Relaxed structures from a DFT study of Sn on As's site at the extrinsic stacking fault on (111) in GaAs (F-43m)

They can include metastable forms, forms that only their symmetry keeps from distorting, and reference structures, such as a clean host or a free molecule. Many lattices were held, and may come from another functional. Learned potentials proposed many of the starting structures, and made any amorphous part.

A periodic cell with the fault and a point defect at one site (83 As, 84 Ga and 1 Sn atoms, charge -1), relaxed in r2SCAN:
168
Lattice="12.0318 -6.9465 0 0 13.8931 0 0 0 22.9622" pbc="T T T"
Ga 4.072 -0.036 0.003
Ga 2.007 3.543 0.004
Ga 11.971 6.91 0.004
As 6.023 -3.474 2.435
As 10.031 -3.476 2.431
As 8.025 -0.007 2.436
As 6.013 3.47 2.431
As 10.02 3.473 2.436
As 8.018 6.94 2.436
As 0.004 6.951 2.435
As 4.008 6.952 2.436
As 2.006 10.424 2.432
As 4.043 -0.019 2.464
As 2.006 3.509 2.464
As 12.001 6.928 2.464
Ga 2.006 -1.15 3.245
Ga 10.033 -1.159 3.247
Ga 0.008 2.311 3.245
Ga 4.004 2.311 3.245
Ga 8.019 2.311 3.247
Ga 12.031 2.319 3.247
Ga 6.012 5.787 3.247
Ga 4.013 9.267 3.247
Ga 8.025 9.257 3.247
Ga 6.029 -1.166 3.281
Ga 2.006 5.803 3.281
Ga 10.015 5.781 3.282
As 8.025 -4.634 5.708
As 2.006 -1.159 5.709
As 6.029 -1.166 5.733
As 10.03 -1.16 5.708
As 0 2.315 5.709
As 4.012 2.315 5.709
As 8.018 2.313 5.708
As 2.006 5.803 5.733
As 6.013 5.786 5.708
As 10.014 5.781 5.734
As 0.001 9.265 5.708
As 4.011 9.265 5.708
Ga 10.029 -5.79 6.536
Ga 4.012 -2.314 6.536
Ga 8.033 -2.322 6.544
Ga 2.007 1.158 6.53
Ga 6.016 1.156 6.536
Ga 10.027 1.157 6.526
Ga 0.003 4.63 6.536
Ga 4.01 4.63 6.536
Ga 8.012 4.625 6.544
Ga 2.006 8.116 6.544
Ga 6.017 8.104 6.526
Ga 0.001 11.578 6.536
As 10.028 -5.789 9.007
As 4.011 -2.316 9.007
As 8.027 -2.319 9.011
As 2.006 1.157 9.003
As 6.016 1.157 9.007
As 10.027 1.157 8.996
As 0.001 4.63 9.006
As 4.011 4.63 9.007
As 8.017 4.627 9.012
As 2.006 8.109 9.011
As 6.017 8.104 8.997
As 0.001 11.577 9.007
Ga 2.006 -1.157 9.827
Ga 6.018 -1.16 9.824
Ga 10.029 -1.155 9.824
Ga 0.002 2.314 9.827
Ga 4.01 2.314 9.827
Ga 8.023 2.311 9.825
Ga 12.028 2.315 9.825
Ga 2.006 5.79 9.824
Ga 6.014 5.791 9.825
Ga 10.025 5.787 9.824
Ga 4.015 9.262 9.825
Ga 8.02 9.257 9.825
As 2.006 -1.159 12.278
As 6.019 -1.159 12.276
As 10.028 -1.153 12.274
As 0.001 2.315 12.278
As 4.013 2.315 12.278
As 8.027 2.312 12.274
As 12.028 2.312 12.274
As 2.007 5.79 12.276
As 6.017 5.794 12.274
As 10.026 5.787 12.276
As 4.016 9.259 12.274
As 8.018 9.259 12.274
Ga 6.016 -3.473 13.106
Ga 10.02 -3.47 13.088
Ga 4.014 -0.002 13.104
Ga 8.021 -0.001 13.106
Ga 2.006 3.475 13.104
Ga 6.024 3.477 13.089
Ga 10.028 3.473 13.106
Ga 0.001 6.945 13.106
Ga 4.011 6.945 13.106
Ga 8.023 6.946 13.106
Ga 12.03 6.944 13.104
Ga 2.006 10.411 13.088
As 10.012 -3.465 15.548
As 6.033 3.482 15.548
As 2.006 10.4 15.548
As 6.013 -3.473 15.572
As 0.003 0 15.568
As 4.01 0 15.567
As 8.019 0.002 15.573
As 2.006 3.47 15.567
As 10.032 3.474 15.573
As 0.001 6.941 15.572
As 4.013 6.942 15.573
As 8.025 6.948 15.573
Ga 8.02 -4.628 16.394
Ga 12.011 -4.62 16.373
Ga 6.013 -1.156 16.398
Ga 10.024 -1.158 16.394
Ga 4.034 2.327 16.372
Ga 8.025 2.319 16.394
Ga 2.007 5.782 16.398
Ga 6.022 5.788 16.395
Ga 10.033 5.791 16.398
Ga 0.004 9.257 16.394
Ga 4.01 9.258 16.395
Ga 2.007 12.709 16.372
As 8.023 -4.631 18.846
As 12.021 -4.625 18.805
As 10.028 -1.16 18.846
As 4.023 2.321 18.805
As 8.02 2.316 18.847
As 6.016 5.786 18.847
As 0.002 9.263 18.846
As 4.01 9.262 18.847
As 2.006 12.721 18.805
As 6.013 -1.156 18.852
As 2.006 5.783 18.851
As 10.031 5.79 18.851
Ga 2.006 1.157 19.591
Ga 10.034 -5.784 19.673
Ga 4.004 -2.312 19.673
Ga 8.02 -2.315 19.668
Ga 6.01 1.162 19.674
Ga 10.027 1.157 19.661
Ga 0.001 4.622 19.673
Ga 4.012 4.621 19.673
Ga 8.025 4.632 19.669
Ga 2.006 8.101 19.668
Ga 6.017 8.103 19.661
Ga 0.009 11.581 19.673
As 8.029 -2.32 22.124
As 12.024 -2.277 22.13
As 6.056 1.144 22.131
Sn 2.006 1.156 22.125
As 10.027 1.156 22.117
As 8.015 4.627 22.124
As 12.001 4.602 22.131
As 4.02 4.672 22.131
As 2.007 8.111 22.124
As 6.016 8.104 22.116
As 9.988 8.091 22.131
As 4.041 11.549 22.131
Ga 10.037 -3.48 22.931
Ga 8.046 -0.005 22.934
Ga 12.025 0.021 22.932
Ga 6.007 3.467 22.931
Ga 10.012 3.454 22.934
Ga 7.999 6.942 22.934
Ga 4.02 6.969 22.934
Ga 2.006 10.43 22.931
Ga 6.032 10.402 22.933
